Relaxed crystal structures

CaO4H4(O2) (C2/m), relaxed in r2SCAN:
{"group": "C2/m", "cell": {"a": 8.693, "b": 6.694, "c": 4.538, "beta": 112.47}, "sites": [["Ca", "2a", 0, 0, 0], ["O", "4h", 0, 0.1112, 0.5], ["O", "8j", 0.2209, 0.2441, 0.1308], ["H", "8j", 0.3246, 0.2972, 0.3071]]}

CaO4H4(O2) (P-1), no spin, relaxed in r2SCAN:
{"group": "P-1", "cell": {"a": 4.538, "b": 5.469, "c": 5.504, "alpha": 75.17, "beta": 71.8, "gamma": 72.86}, "sites": [["Ca", "1a", 0, 0, 0], ["O", "2i", 0.1259, 0.5328, 0.0329], ["O", "2i", 0.1349, 0.0119, 0.5376], ["O", "2i", 0.4995, 0.8862, 0.1085], ["H", "2i", 0.3045, 0.3783, 0.9817], ["H", "2i", 0.3093, 0.9628, 0.3783]]}

MgO2H2(O2) (P21/c), relaxed in r2SCAN:
{"group": "P2_1/c", "cell": {"a": 5.018, "b": 4.964, "c": 4.795, "beta": 113.6}, "sites": [["Mg", "2a", 0, 0, 0], ["O", "4e", 0.0835, 0.5935, 0.9446], ["O", "4e", 0.4428, 0.08, 0.091], ["H", "4e", 0.3807, 0.9223, 0.701]]}

MgO2H2(O2) (P21/c), no spin, relaxed in r2SCAN:
{"group": "P2_1/c", "cell": {"a": 5.018, "b": 4.964, "c": 4.795, "beta": 113.6}, "sites": [["Mg", "2a", 0, 0, 0], ["O", "4e", 0.0835, 0.0935, 0.4445], ["O", "4e", 0.4427, 0.5799, 0.591], ["H", "4e", 0.3807, 0.0777, 0.701]]}

Mg3(O2)4 (R-3m), relaxed in r2SCAN:
{"group": "R-3m", "cell": {"a": 6.866, "c": 8.762}, "sites": [["Mg", "9d", 0.5, 0, 0.5], ["O", "6c", 0, 0, 0.0854], ["O", "18f", 0.401, 0, 0]]}

MgO2 (Pa-3), relaxed in r2SCANh:
{"group": "Pa-3", "cell": {"a": 4.819}, "sites": [["Mg", "4a", 0, 0, 0], ["O", "8c", 0.4118, 0.4118, 0.4118]]}
